Relaxed structures: amorphous SiO2/HfO2 with an oxide layer of 75% Lu and 25% Y

Each slab has the added oxide between SiO2 below and HfO2 above. Learned potentials melted, quenched and relaxed it. DFT then relaxed only its middle, for up to 12 steps.

A slab (Hf24Lu6O108Si24Y2), relaxed in r2SCAN:
164
Lattice="10.5 0 0 0 10.5 0 0 0 29" pbc="T T F"
O 4.016 4.548 5.413
O 1.372 5.433 5.532
O 9.2 5.596 5.485
O 5.059 8.904 5.494
O 6.581 5.103 5.619
O 3.246 7.139 5.592
O 7.426 7.683 5.658
O 7.062 10.428 5.731
O 5.934 2.507 5.777
O 8.515 2.015 5.88
O 2.529 9.743 5.871
Si 2.9 5.617 6
O 0.161 3.307 6.053
Si 5.436 4.038 6.084
Si 7.759 6.128 6.067
O 0.315 0.647 6.183
Si 0.003 4.905 6.206
Si 3.629 8.592 6.164
Si 6.535 8.962 6.16
Si 7.073 1.446 6.31
Si 9.963 1.967 6.582
Si 1.467 10.311 6.956
O 2.956 5.472 7.625
O 5.168 4.098 7.699
O 7.894 6.068 7.678
O 0.84 8.974 7.674
O 10.377 5.223 7.805
O 3.792 8.636 7.8
O 6.391 8.9 7.799
O 7.075 1.338 7.929
O 2.117 0.875 8.029
O 9.82 1.981 8.203
O 5.305 6.587 8.159
Si 4.356 5.309 8.424
O 4.625 1.343 8.508
Si 5.158 8.145 8.541
Si 9.157 5.873 8.658
Si 10.333 8.811 8.941
O 9.583 7.419 8.99
O 9.31 10.072 9.125
Si 3.177 1.289 9.189
Si 6.082 1.453 9.237
Si 9.577 1.161 9.569
O 3.08 2.672 10.037
O 4.233 4.99 9.999
O 8.79 5.181 10.043
O 8.493 2.062 10.25
O 5.117 8.189 10.166
O 0.871 8.882 10.183
O 6.407 0.331 10.319
O 5.742 2.769 10.268
O 2.953 0.135 10.354
O 0.417 0.951 10.588
Si 4.306 3.523 10.745
Si 1.456 10.23 10.81
Si 8.298 5.54 11.541
O 2.822 7.521 11.519
Si 4.417 7.788 11.616
Y 7.087 9.358 11.716
O 7.115 4.534 11.937
O 8.078 7.131 11.851
Lu 7.385 2.143 11.957
O 8.479 0.236 12.342
O 4.272 3.678 12.356
O 1.633 9.731 12.38
O 1.214 3.574 12.516
O 5.251 6.733 12.472
O 4.778 9.098 12.515
O 9.493 5.218 12.644
Si 1.715 8.038 12.611
O 0.287 7.414 12.66
O 5.717 0.993 13.074
O 9.223 2.646 13.1
Si 10.304 3.869 13.127
Lu 10.27 0.629 13.546
Lu 5.753 4.955 13.507
Lu 3.596 0.127 13.568
Hf 9.085 7.336 13.78
O 7.291 8.805 13.925
O 1.82 1.229 14.048
O 2.507 8.035 14.043
O 6.674 3.112 14.288
Lu 2.403 3.244 14.299
O 9.697 9.172 14.381
Si 5.84 1.74 14.509
O 1.924 5.496 14.503
O 7.121 6.32 14.622
Hf 5.601 8.013 14.638
O 10.492 3.889 14.758
O 4.28 1.945 14.969
O 4.374 6.399 15.022
Si 2.784 6.735 15.018
O 4.443 9.529 15.171
O 9.241 1.056 15.405
O 9.584 6.387 15.48
Lu 8.582 3.04 15.611
Hf 8.165 9.895 15.583
O 6.584 0.88 15.658
Hf 0.697 5.214 16.31
O 2.23 3.803 16.511
O 2.17 6.987 16.496
O 6.597 8.193 16.455
Hf 7.742 6.319 16.747
Y 4.378 0.437 16.912
O 7.068 4.418 16.878
O 9.869 3.806 17.114
O 9.051 8.982 17.056
O 2.932 9.355 17.834
O 9.242 6.238 18.132
O 5.913 10.261 18.061
O 2.914 1.562 18.184
O 1.241 5.461 18.369
O 3.87 5.458 18.422
O 6.477 6.421 18.393
Hf 2.679 3.708 18.528
Hf 2.707 7.109 18.49
O 0.25 0.133 18.726
Hf 6.147 8.518 18.727
Hf 6.108 4.483 18.835
Hf 9.793 8.93 18.845
Hf 9.783 4.476 18.974
Hf 2.121 0.041 19.127
O 4.602 3.188 19.297
O 7.914 3.608 19.348
O 0.901 3.157 19.434
O 4.351 7.992 19.44
O 1.064 8.1 19.386
O 7.966 8.451 19.493
O 2.677 4.335 21.035
O 6.179 4.336 21.035
O 9.678 4.335 21.034
O 2.676 9.587 21.047
O 6.179 9.586 21.045
O 9.676 9.587 21.05
O 2.678 1.806 21.234
O 6.175 1.808 21.235
O 9.676 1.808 21.236
O 2.677 7.061 21.239
O 6.176 7.06 21.238
O 9.677 7.06 21.24
Hf 0.927 2.921 21.516
Hf 4.426 2.921 21.518
Hf 7.926 2.922 21.517
Hf 0.927 8.175 21.532
Hf 4.428 8.173 21.529
Hf 7.927 8.174 21.53
Hf 2.677 0.338 22.629
Hf 6.176 0.336 22.628
Hf 9.675 0.339 22.63
Hf 2.676 5.583 22.621
Hf 6.176 5.583 22.621
Hf 9.676 5.582 22.621
O 0.927 1.483 23.046
O 4.425 1.481 23.049
O 7.924 1.483 23.047
O 0.926 4.287 22.991
O 4.428 4.287 22.992
O 7.929 4.288 22.991
O 7.924 6.728 23.05
O 0.928 9.541 23.006
O 4.431 9.539 23.003
O 7.925 9.541 23.006
O 0.927 6.727 23.05
O 4.425 6.727 23.051

A slab (Hf24Lu6O108Si24Y2), relaxed in r2SCAN:
164
Lattice="10.5 0 0 0 10.5 0 0 0 29" pbc="T T F"
O 4.233 2.712 5.143
O 6.726 3.791 5.073
O 1.91 1.123 5.532
O 9.252 4.657 5.569
O 4.84 5.424 5.737
Si 5.255 3.833 5.758
O 0.233 6.815 5.886
O 0.331 9.541 5.908
Si 3.357 1.663 6.059
Si 7.985 3.82 6.101
O 4.16 0.255 6.287
O 8.288 2.269 6.419
O 8.543 8.26 6.361
Si 10.364 5.351 6.524
Si 10.164 8.204 6.521
Si 1.011 0.326 6.634
O 1.026 4.237 6.667
O 6.202 9.382 6.761
O 4.175 7.852 6.893
Si 4.406 6.244 7.102
Si 4.647 9.438 7.14
O 10.489 1.35 7.339
O 2.946 2.609 7.34
O 5.408 3.419 7.355
Si 7.622 9.087 7.414
O 7.623 4.59 7.491
O 3.037 5.492 7.493
Si 8.918 1.454 7.657
Si 2.288 4.052 7.668
O 8.337 10.475 7.751
O 1.908 10.267 7.858
O 9.9 5.67 8.056
O 10.433 8.205 8.135
Si 6.268 4.406 8.344
O 5.475 5.844 8.311
O 4.267 9.809 8.681
O 7.386 8.302 8.8
O 8.599 2.178 9.055
Si 10.288 6.881 9.062
O 1.913 3.871 9.216
Si 2.771 10.225 9.248
O 6.293 3.98 9.889
O 0.848 6.096 10.045
O 2.911 1.041 10.226
O 9.402 7.59 10.242
Si 7.762 7.728 10.239
O 2.061 9.092 10.219
O 10.228 0.82 10.449
Si 1.077 4.512 10.423
Si 9.423 2.206 10.456
O 7.275 6.253 10.512
O 10.198 3.656 10.592
Si 6.231 5.129 11.06
O 4.803 5.899 11.122
O 7.589 8.87 11.332
Lu 9.752 9.609 11.457
O 8.354 2.205 11.687
O 1.909 4.354 11.798
Si 2.285 8.844 11.845
Si 2.837 1.138 11.874
O 2.955 7.413 12.066
O 3.282 10.083 12.303
O 1.398 1.413 12.514
O 3.739 2.441 12.514
O 6.64 4.594 12.489
Si 4.197 6.49 12.512
O 0.872 8.941 12.623
Si 2.858 3.849 13.014
O 8.754 0.012 13.148
Si 8.574 1.626 13.232
O 3.803 5.138 13.364
O 9.008 6.55 13.393
O 5.203 7.344 13.439
Y 6.886 9.003 13.405
Lu 8.441 4.424 13.494
O 9.813 2.599 13.724
O 5.524 10.463 13.815
O 7.365 2.249 14.065
O 2.174 3.422 14.389
Hf 1.061 1.732 14.509
Lu 5.358 2.06 14.602
O 2.232 0.175 14.798
Lu 3.959 9.495 14.93
Si 8.598 6.821 14.952
O 2.344 7.816 15.042
O 7.283 7.774 15.12
Lu 0.668 9.075 15.1
O 7.925 5.348 15.302
O 10.289 0.557 15.521
Lu 5.717 6.094 15.451
O 5.502 3.904 15.701
O 9.803 7.515 15.769
O 4.606 0.76 16.108
O 4.589 7.85 16.255
O 3.674 5.254 16.837
Hf 2.501 6.797 16.799
O 1.213 8.874 17.342
O 0.845 5.926 17.425
O 1.071 2.667 17.518
Y 10.099 0.851 17.681
O 6.374 2.411 17.697
O 8.986 2.733 17.686
Hf 5.114 4.089 17.704
O 6.053 6.063 17.692
O 8.866 5.881 17.811
O 9.091 9.392 17.778
O 6.343 9.607 17.814
Hf 5.138 0.822 18.032
Hf 9.985 7.599 18.032
Hf 10.16 4.294 18.173
Hf 5.038 8.072 18.198
O 3.888 2.569 18.495
O 3.167 7.458 18.622
O 3.877 9.874 18.674
Hf 2.052 2.474 19.233
Hf 2.056 9.151 19.231
Hf 7.66 2.526 19.307
Hf 7.475 5.936 19.311
Hf 7.737 9.568 19.327
O 1.229 0.618 19.453
O 8.76 0.809 19.486
O 8.565 7.681 19.53
O 6.116 4.216 19.61
O 0.924 4.03 19.73
O 8.721 4.261 19.686
O 0.669 7.823 19.72
O 6.217 0.768 19.794
O 6.105 7.652 19.801
O 2.089 2.437 21.413
O 7.339 2.439 21.413
O 2.087 5.927 21.415
O 7.338 5.929 21.415
O 2.085 9.428 21.411
O 7.335 9.433 21.409
O 4.811 2.43 21.613
O 10.06 2.431 21.607
O 4.809 5.927 21.614
O 10.059 5.93 21.611
O 4.807 9.425 21.607
O 10.058 9.431 21.601
Hf 0.673 0.681 21.893
Hf 5.921 0.677 21.895
Hf 0.676 4.18 21.897
Hf 5.926 4.179 21.901
Hf 0.672 7.68 21.894
Hf 5.921 7.677 21.897
Hf 3.337 2.427 23
Hf 8.587 2.429 22.997
Hf 3.335 5.925 23.002
Hf 8.587 5.93 23
Hf 3.334 9.424 22.998
Hf 8.586 9.43 22.993
O 2.039 0.681 23.367
O 4.479 0.672 23.42
O 7.29 0.683 23.366
O 9.731 0.677 23.418
O 2.042 4.18 23.375
O 4.485 4.175 23.427
O 7.293 4.183 23.376
O 9.735 4.178 23.421
O 2.038 7.677 23.37
O 4.48 7.677 23.425
O 7.291 7.684 23.368
O 9.731 7.683 23.419

A slab (Hf24Lu6O108Si24Y2), relaxed in r2SCAN:
164
Lattice="10.5 0 0 0 10.5 0 0 0 30" pbc="T T F"
O 2.177 1.953 5.374
O 4.917 3.121 5.636
O 10.025 1.533 5.792
O 7.594 2.522 5.888
O 1.139 9.95 5.894
O 7.888 10.375 6.021
Si 3.613 2.255 6.147
Si 1.027 1.058 6.152
O 4.228 0.771 6.321
Si 8.544 1.323 6.437
O 7.317 7.693 6.418
Si 6.32 3.353 6.473
O 6.665 4.953 6.481
O 0.892 7.412 6.633
O 9.104 5.886 6.754
O 3.289 8.769 6.772
Si 1.653 8.799 6.941
O 0.946 4.78 6.975
Si 7.343 9.203 7.021
Si 7.544 6.204 7.061
Si 0.102 6.146 7.283
Si 4.272 9.977 7.291
O 3.107 3.1 7.447
O 5.803 9.532 7.413
O 1.308 1.248 7.758
O 6.145 2.661 7.952
Si 2.081 4.221 7.982
O 8.712 1.345 8.081
O 3.034 5.487 8.338
O 8.376 9.32 8.301
O 1.35 9.315 8.483
O 7.179 6.339 8.64
O 3.615 0.023 8.676
Si 2.012 0.276 8.869
O 10.498 6.438 8.862
Si 8.544 0.18 9.205
O 5.098 4.753 9.32
Si 5.65 3.238 9.425
Si 4.086 6.035 9.405
O 4.583 7.535 9.401
O 1.53 3.91 9.489
O 9.921 0.145 10.059
Si 7.323 6.672 10.234
O 4.525 2.41 10.332
O 6.994 3.337 10.325
O 7.405 0.24 10.356
Si 10.332 6.764 10.423
O 1.879 0.112 10.498
O 7.051 8.208 10.524
O 3.057 6.056 10.684
O 8.829 6.359 10.711
O 0.323 8.268 10.745
Si 2.002 4.831 10.778
Lu 3.743 8.915 10.896
Si 0.436 9.889 11.062
O 0.634 5.585 11.295
O 6.505 5.737 11.281
Si 6.904 9.554 11.413
O 2.782 3.863 11.749
Si 6.811 4.185 11.714
O 5.373 9.8 11.742
Si 4.077 2.882 11.875
O 5.438 3.61 12.44
O 2.538 8.414 12.439
O 0.322 10.107 12.627
O 8.045 3.94 12.688
O 7.866 9.376 12.735
O 3.396 1.904 12.958
O 9.636 7.315 13.07
O 0.727 2.896 13.441
Y 10.111 4.881 13.416
Hf 1.049 8.147 13.636
Si 8.62 8.361 13.801
Si 2.254 2.596 14.014
O 1.268 6.187 14.084
Lu 10.38 0.85 14.552
Lu 7.287 3.287 14.731
O 2.846 3.921 14.713
O 7.535 7.549 14.692
O 9.668 9.166 14.778
O 1.928 1.363 15.036
O 8.717 5.111 15.016
O 6.227 5.211 15.072
O 8.891 2.072 15.276
O 5.459 2.464 15.341
Si 7.516 6.115 15.468
O 1.698 8.366 15.501
Lu 4.462 4.396 15.984
Hf 1.993 6.277 16.008
O 3.932 6.685 16.131
O 4.205 0.066 16.692
O 10.413 0.439 16.73
O 0.106 6.066 16.84
Hf 5.536 1.432 17.056
O 7.244 3.09 17.107
O 7.568 6.28 17.085
Y 0.134 8.816 17.112
Lu 2.066 1.336 17.21
O 7.372 0.458 17.296
Lu 3.822 8.601 17.307
Hf 9.048 1.974 17.42
O 0.437 2.861 17.363
O 2.445 4.731 17.352
O 3.894 2.613 17.521
O 2.007 7.353 17.89
O 5.244 4.728 18.132
O 1.991 9.87 18.095
Hf 0.358 4.681 18.215
Hf 7.257 4.765 18.28
O 5.735 8.724 18.464
O 8.968 8.893 18.601
O 9.049 3.92 18.676
Hf 3.535 4.006 18.927
Hf 7.281 10.22 19.164
O 5.756 1.255 19.315
O 8.854 1.221 19.388
O 2.142 1.649 19.495
O 1.77 4.728 19.795
O 10.39 6.209 19.795
Hf 2.058 6.897 19.806
O 3.516 8.426 19.93
O 7.073 5.821 20.036
Hf 5.639 7.432 19.986
O 3.963 5.851 20.082
Hf 2.159 10.086 20.05
O 0.756 8.558 20.236
Hf 9.34 7.896 20.264
O 7.299 8.483 20.509
O 3.877 3.187 20.869
O 7.27 3.146 20.957
O 0.21 3.116 21.103
O 0.544 0.52 21.232
O 3.682 0.532 21.232
O 7.273 0.558 21.252
Hf 5.601 1.978 21.266
Hf 8.984 2.083 21.286
Hf 1.982 2.233 21.468
O 2.031 6.597 21.867
O 5.533 6.597 21.861
O 9.046 6.593 21.865
Hf 0.303 5.06 22.065
Hf 3.803 5.063 22.064
Hf 7.308 5.061 22.063
O 2.036 9.168 22.543
O 5.542 9.169 22.531
O 9.036 9.164 22.546
O 2.052 4.074 22.562
O 5.553 4.077 22.56
O 9.052 4.07 22.571
Hf 0.282 10.266 23.09
Hf 3.783 10.269 23.08
Hf 7.285 10.268 23.092
O 2.042 1.104 23.245
O 5.54 1.104 23.248
O 9.043 1.1 23.264
Hf 2.039 7.5 23.672
Hf 5.54 7.505 23.667
Hf 9.042 7.496 23.673
O 0.293 6.245 23.81
O 3.792 6.249 23.804
O 7.293 6.251 23.801
O 0.288 8.686 24.392
O 3.795 8.691 24.383
O 7.282 8.689 24.392

A slab (Hf24Lu6O108Si24Y2), relaxed in r2SCAN:
164
Lattice="10.5 0 0 0 10.5 0 0 0 29" pbc="T T F"
O 7.251 0.693 5.269
O 0.292 7.362 5.299
O 4.544 0.043 5.352
O 1.915 9.595 5.424
O 9.718 9.804 5.384
O 3.735 7.748 5.494
O 5.562 2.706 5.742
O 0.119 4.393 5.717
Si 5.759 1.071 5.906
Si 0.486 8.895 5.869
Si 3.477 9.357 5.874
Si 8.717 0.44 6
O 9.642 1.796 5.999
O 4.323 5.068 5.999
Si 0.344 5.976 6.196
Si 3.5 6.407 6.456
Si 5.507 4.121 6.614
Si 10.071 3.192 6.711
O 6.832 5.11 6.746
O 1.92 6.02 6.673
O 9.479 6.137 7.125
O 5.866 0.78 7.502
O 8.721 3.647 7.476
O 0.529 8.757 7.503
O 3.595 9.379 7.503
O 8.28 10.356 7.472
Si 8.234 5.179 7.613
O 0.654 3.058 7.927
O 4.152 6.838 7.883
O 6.113 8.684 7.888
O 5.189 3.599 8.122
Si 6.819 10.139 8.155
Si 4.563 8.34 8.307
O 0.574 0.648 8.499
O 2.905 2.238 8.656
Si 1.337 2.031 8.915
Si 0.458 9.596 8.875
O 7.925 5.578 9.142
Si 4.123 3.144 9.275
O 9.488 9.431 9.612
O 7.029 10.48 9.706
O 4.772 8.695 9.829
O 3.548 4.556 9.888
O 1.375 9.048 10.156
O 4.742 2.14 10.376
O 5.698 6.008 10.435
O 0.964 2.246 10.476
Si 8.409 10.255 10.471
Si 7.251 5.574 10.621
O 8.988 1.222 10.928
Si 4.155 5.725 10.865
O 3.352 7.144 11.008
Si 4.192 8.594 11.324
O 7.409 4.214 11.435
O 3.745 10.193 11.432
O 8.017 6.752 11.495
Si 0.011 1.555 11.572
Si 4.458 1.176 11.697
Si 1.017 9.087 11.782
O 8.056 9.45 11.816
O 0.568 0.124 12.069
O 10.242 8.079 12.186
O 4.146 5.068 12.322
Si 8.59 8.012 12.289
O 5.886 1.133 12.439
Y 7.583 2.421 12.54
O 3.35 1.899 12.624
O 10.078 2.551 12.726
O 5.032 8.304 12.651
O 1.969 8.551 13.001
O 10.489 5.694 13.814
Si 3.82 4.83 13.851
O 8.275 7.877 13.869
O 2.409 4.08 14.139
Lu 0.366 3.56 14.389
O 4.872 3.637 14.351
O 8.242 3.702 14.381
Hf 0.624 7.518 14.409
O 8.003 1.148 14.642
Hf 3.387 2.04 14.577
Lu 8.39 5.857 14.609
Lu 4.276 8.416 14.567
O 4.068 6.11 14.811
O 1.45 1.736 14.949
O 3.559 0.036 15.024
O 10.29 9.283 15.012
Si 8.159 2.502 15.519
Lu 8.145 9.622 15.465
Lu 1.539 10.277 15.701
O 2.181 8.036 15.765
O 6.073 8.695 15.792
O 6.759 5.988 15.899
O 9.922 6.686 15.964
O 9.626 2.7 16.246
Y 5.298 4.476 16.325
O 6.844 2.804 16.436
O 3.549 2.897 16.595
Hf 6.566 7.505 17.332
O 8.367 8.396 17.27
O 8.195 0.723 17.459
O 1.289 0.6 17.732
O 4.617 6.165 17.807
Lu 2.682 7.302 17.827
O 1.134 5.852 17.895
Hf 9.783 6.995 17.882
O 4.726 1.033 18.095
O 8.026 6.001 18.109
Hf 9.861 1.716 18.163
Hf 2.852 2.088 18.232
Hf 6.679 1.81 18.318
O 0.895 3.053 18.564
O 0.522 8.394 18.617
O 6.012 3.783 18.765
O 5.745 8.64 18.762
O 8.447 2.885 19.012
O 3.038 9.024 18.994
O 3.195 3.677 19.387
Hf 1.302 4.757 19.526
Hf 4.737 10.076 19.544
Hf 7.948 4.748 19.593
Hf 4.653 5.106 19.569
Hf 1.267 9.964 19.565
O 10.175 0.726 19.905
O 9.887 5.646 19.891
O 2.867 0.842 20.013
O 2.863 6.137 19.984
O 6.351 0.857 20.052
O 6.398 5.971 20.128
O 1.17 4.803 21.683
O 4.67 4.801 21.681
O 8.167 4.804 21.684
O 1.171 10.054 21.681
O 4.668 10.05 21.682
O 8.167 10.053 21.679
O 1.17 2.08 21.876
O 4.669 2.077 21.877
O 8.168 2.079 21.876
O 1.168 7.328 21.875
O 4.669 7.326 21.876
O 8.168 7.328 21.876
Hf 2.918 0.963 22.168
Hf 6.418 0.963 22.167
Hf 9.919 0.966 22.163
Hf 2.917 6.212 22.165
Hf 6.417 6.212 22.167
Hf 9.918 6.214 22.168
Hf 1.17 3.549 23.267
Hf 4.67 3.547 23.265
Hf 8.169 3.548 23.267
Hf 1.17 8.799 23.263
Hf 4.669 8.796 23.266
Hf 8.169 8.799 23.263
O 2.919 4.84 23.638
O 6.416 4.839 23.639
O 9.918 4.842 23.64
O 2.918 10.089 23.639
O 6.419 10.09 23.638
O 9.918 10.092 23.633
O 2.919 2.399 23.694
O 6.419 2.398 23.693
O 9.919 2.4 23.691
O 2.918 7.648 23.69
O 6.419 7.649 23.692
O 9.919 7.651 23.691

A slab (Hf24Lu6O108Si24Y2), relaxed in r2SCAN:
164
Lattice="10.5 0 0 0 10.5 0 0 0 29" pbc="T T F"
O 6.674 5.241 5.181
O 9.338 4.465 5.322
O 5.724 2.921 5.426
O 8.583 6.984 5.411
O 5.652 0.36 5.555
O 3.814 4.537 5.636
O 7.84 9.416 5.649
O 0.932 2.723 5.698
O 0.122 8.522 5.653
Si 8.158 5.497 5.811
O 5.369 8.294 5.801
O 1.144 0.239 5.896
Si 5.435 4.437 5.88
O 3.397 1.702 5.989
O 3.029 6.829 6.018
Si 9.041 8.372 6.067
Si 5.002 1.686 6.171
Si 6.322 9.556 6.215
Si 0.051 3.935 6.276
Si 1.845 1.586 6.398
O 1.177 5.092 6.498
O 2.973 9.179 6.543
Si 1.333 9.261 6.5
Si 2.759 5.348 6.599
Si 4.019 7.942 6.633
O 5.596 4.886 7.442
O 8.157 5.403 7.439
O 5.412 1.902 7.717
O 9.838 3.473 7.67
O 8.956 8.503 7.689
O 6.14 9.698 7.833
O 1.737 1.59 8.018
O 4.577 7.365 8.07
O 0.969 8.95 8.056
O 3.217 5.222 8.182
Si 8.679 4.283 8.489
Si 4.744 5.787 8.495
Si 9.995 9.21 8.701
O 9.903 0.354 8.751
O 7.448 3.324 8.947
Si 6.26 2.216 9.102
Si 0.759 1.135 9.25
Si 6.046 9.895 9.411
O 6.846 0.802 9.649
O 9.201 5.123 9.804
O 4.516 9.917 9.824
O 5.005 5.665 10.048
O 0.525 2.506 10.136
O 10.016 8.462 10.122
O 1.358 0.057 10.277
O 5.355 2.788 10.32
O 6.811 8.714 10.255
O 2.999 2.02 10.975
Si 1.571 2.788 11.338
Si 8.922 5.725 11.265
O 2.045 7.724 11.288
Y 3.078 10.08 11.255
O 7.487 6.467 11.434
Si 0.473 8.078 11.376
Y 3.602 5.811 11.549
Si 4.506 2.353 11.637
Si 6.603 7.827 11.585
O 1.856 4.332 11.765
O 10.033 6.789 11.909
O 5.037 7.685 12.074
O 4.924 0.898 12.258
O 9.014 4.542 12.369
O 4.223 3.632 12.613
O 0.21 9.116 12.629
O 1.151 2.055 12.747
O 7.221 8.656 12.899
Lu 5.203 9.546 13.518
O 2.963 10.378 13.745
Lu 9.107 8.148 13.762
Si 9.388 4.725 13.921
Lu 0.913 0.252 14.003
Lu 2.238 3.467 14.056
O 0.448 4.647 14.389
O 9.032 6.18 14.624
O 8.561 3.56 14.69
O 5.905 0.145 15.142
O 4.134 8.435 15.12
O 4.101 5.205 15.203
O 9.842 9.514 15.192
O 1.06 2.079 15.307
O 3.822 2.601 15.475
Lu 3.726 0.408 15.809
O 6.229 3.74 15.908
O 1.254 7.421 15.9
Si 4.637 3.891 16.032
Hf 3.249 6.927 15.958
Si 7.79 3.402 16.103
Lu 10.465 5.573 16.388
O 1.713 10.353 16.431
O 7.993 1.875 16.607
O 2.027 5.046 16.686
Hf 6.929 0.14 16.808
Hf 0.359 8.929 16.908
O 8.498 4.494 17.122
O 7.594 8.792 17.125
Hf 0.769 1.707 17.168
O 5.01 0.216 17.568
O 4.353 4.033 17.682
O 3.786 7.223 17.762
O 9.685 7.182 17.774
O 9.964 0.237 17.857
O 0.182 3.583 17.929
O 2.329 2.218 18.15
Hf 2.294 4.24 18.401
Hf 7.698 7.533 18.679
O 1.127 8.651 18.769
O 6.291 6.128 18.893
O 7.181 0.483 18.975
O 7.104 3.394 19.104
Hf 8.976 3.942 19.094
O 1.239 5.591 19.415
Hf 9.021 0.242 19.545
Hf 5.309 3.814 19.524
Hf 4.689 7.252 19.482
O 6.232 8.65 19.474
Hf 5.2 0.051 19.553
Hf 0.217 7.197 19.624
O 4.495 2.012 19.946
O 8.959 5.772 19.941
O 9.264 2.126 20.046
O 3.893 5.336 19.997
O 8.989 8.735 19.995
O 3.862 9.099 20.065
O 5.152 0.256 21.685
O 10.403 0.264 21.689
O 5.146 3.759 21.68
O 10.397 3.773 21.686
O 5.153 7.254 21.688
O 10.405 7.278 21.697
O 2.622 0.262 21.882
O 7.872 0.263 21.885
O 2.616 3.762 21.873
O 7.869 3.768 21.88
O 2.623 7.265 21.885
O 7.875 7.267 21.892
Hf 3.733 2.013 22.162
Hf 8.982 2.017 22.166
Hf 3.736 5.511 22.163
Hf 8.987 5.517 22.176
Hf 3.738 9.012 22.168
Hf 8.991 9.017 22.18
Hf 1.149 0.266 23.274
Hf 6.398 0.26 23.273
Hf 1.149 3.765 23.27
Hf 6.394 3.761 23.268
Hf 1.154 7.267 23.28
Hf 6.4 7.259 23.276
O 5.097 2.012 23.639
O 10.348 2.024 23.64
O 5.101 5.504 23.642
O 10.356 5.521 23.65
O 5.103 9.008 23.646
O 2.292 2.016 23.692
O 7.539 2.013 23.691
O 2.298 5.511 23.691
O 7.544 5.51 23.701
O 2.298 9.017 23.697
O 7.544 9.013 23.703
O 10.354 9.025 23.661

A slab (Hf24Lu6O108Si24Y2), relaxed in r2SCAN:
164
Lattice="10.5 0 0 0 10.5 0 0 0 29" pbc="T T F"
O 9.456 5.36 5.199
O 6.75 5.894 5.221
O 4.896 7.964 5.195
O 4.37 0.25 5.495
O 0.571 7.324 5.495
O 1.628 4.806 5.581
O 2.514 9.02 5.597
O 4.18 5.397 5.653
Si 5.356 6.507 5.814
O 3.513 2.834 5.94
Si 0.357 5.767 5.934
Si 4.083 9.208 5.919
O 0.042 10.028 5.949
O 6.089 2.103 5.962
Si 8.049 5.33 6.026
Si 1.043 8.726 6.156
Si 4.574 1.642 6.313
Si 3.06 4.377 6.254
O 7.927 3.803 6.534
O 8.487 1.21 6.731
Si 7.349 2.369 6.943
Si 9.803 0.37 7.153
O 8.207 6.273 7.346
O 5.62 6.753 7.397
O 4.476 9.098 7.5
O 0.142 5.611 7.555
O 1.114 8.47 7.748
O 4.504 1.344 7.918
O 0.369 1.413 7.858
O 2.906 4.525 7.877
Si 4.758 7.742 8.334
O 9.441 9.755 8.282
O 6.78 2.412 8.479
Si 9.351 6.058 8.46
O 3.315 7.041 8.5
Si 0.017 8.71 8.906
Si 5.459 1.698 9.144
Si 3.534 5.449 9.066
O 9.698 7.38 9.282
Si 0.676 1.907 9.395
O 8.707 5.032 9.498
O 5.051 5.253 9.531
O 2.268 2.071 9.648
O 5.535 8.04 9.686
O 0.06 3.349 9.793
O 5.92 0.379 9.912
O 0.838 9.07 10.239
O 4.7 2.678 10.269
O 2.765 4.666 10.34
O 0.053 0.943 10.534
Si 3.089 3.084 10.612
Si 9.585 4.303 10.622
Lu 6.196 4.603 11.164
Si 5.966 7.784 11.239
Si 6.529 0.071 11.385
O 8.343 3.531 11.361
Si 0.558 10.156 11.397
O 7.913 0.906 11.503
O 6.822 6.46 11.508
O 10.32 5.379 11.563
O 6.953 9.051 11.565
O 1.883 0.021 12.235
O 2.812 2.863 12.199
O 4.665 7.92 12.158
O 5.35 0.502 12.447
Si 8.308 2.19 12.369
O 10.006 9.598 12.482
O 2.158 6.454 12.733
O 4.883 4.268 12.909
Si 0.63 5.941 12.873
O 9.757 2.22 13.075
Lu 3.546 9.367 13.086
O 6.999 2.586 13.225
Hf 4.969 2.201 13.622
O 0.939 4.519 13.685
Hf 3.107 4.865 13.657
O 10.244 6.973 13.739
Lu 1.567 1.801 13.758
O 3.502 0.759 14.187
Hf 9.893 8.898 14.293
Lu 9.499 3.844 14.586
O 3.254 3.122 14.745
O 7.823 5.144 14.819
O 0.748 0.018 14.874
O 8.261 9.724 14.883
O 3.508 8.675 15.12
O 5.728 1.533 15.324
O 8.692 2.204 15.648
O 2.914 5.432 15.631
O 0.832 2.801 15.78
Hf 7.399 0.663 15.914
Lu 4.167 0.089 16.122
Si 8.143 5.596 16.305
O 0.425 8.567 16.265
Si 0.966 10.127 16.448
O 8.386 7.213 16.498
Lu 2.638 7.355 16.566
Hf 2.491 3.578 16.666
O 9.431 4.629 16.691
O 6.041 9.835 16.899
O 2.381 10.055 17.24
O 3.793 2.02 17.312
O 0.114 0.611 17.446
Hf 9.665 2.591 17.421
O 7.056 5.447 17.552
O 8.027 1.173 17.74
O 1.122 6.204 17.737
Y 6.447 7.799 17.669
O 4.338 7.024 17.827
Y 9.874 7.674 18.152
O 0.926 3.355 18.283
O 3.259 4.167 18.561
O 7.973 8.865 18.84
O 8.731 3.406 19.006
O 0.791 8.887 19.139
Hf 4.343 2.337 19.188
Hf 0.936 5.099 19.317
Hf 0.984 0.224 19.368
Hf 7.765 0.212 19.418
Hf 4.346 5.692 19.351
O 5.671 3.938 19.48
Hf 7.527 4.807 19.453
O 9.59 6.062 19.712
O 5.97 1.182 19.788
O 6.176 6.546 19.842
O 9.626 0.939 19.892
O 2.675 1.338 19.873
O 2.533 6.27 19.977
O 0.826 5.174 21.531
O 4.333 5.175 21.533
O 7.827 5.171 21.535
O 0.826 10.424 21.531
O 4.336 10.424 21.532
O 7.827 10.422 21.535
O 0.825 2.447 21.724
O 4.328 2.449 21.726
O 7.825 2.447 21.731
O 0.828 7.698 21.723
O 4.33 7.699 21.727
O 7.828 7.697 21.729
Hf 2.578 1.335 22.015
Hf 6.077 1.331 22.02
Hf 9.575 1.332 22.018
Hf 2.579 6.584 22.015
Hf 6.079 6.582 22.019
Hf 9.577 6.583 22.017
Hf 0.827 3.918 23.113
Hf 4.328 3.918 23.115
Hf 7.827 3.918 23.118
Hf 0.829 9.168 23.113
Hf 4.331 9.168 23.116
Hf 7.83 9.167 23.118
O 2.576 2.77 23.539
O 6.075 2.768 23.545
O 9.578 2.77 23.542
O 2.576 5.21 23.485
O 6.077 5.208 23.492
O 9.576 5.21 23.489
O 2.579 8.02 23.54
O 6.079 8.017 23.544
O 9.581 8.02 23.541
O 2.579 10.461 23.483
O 6.078 10.458 23.494
O 9.578 10.46 23.49
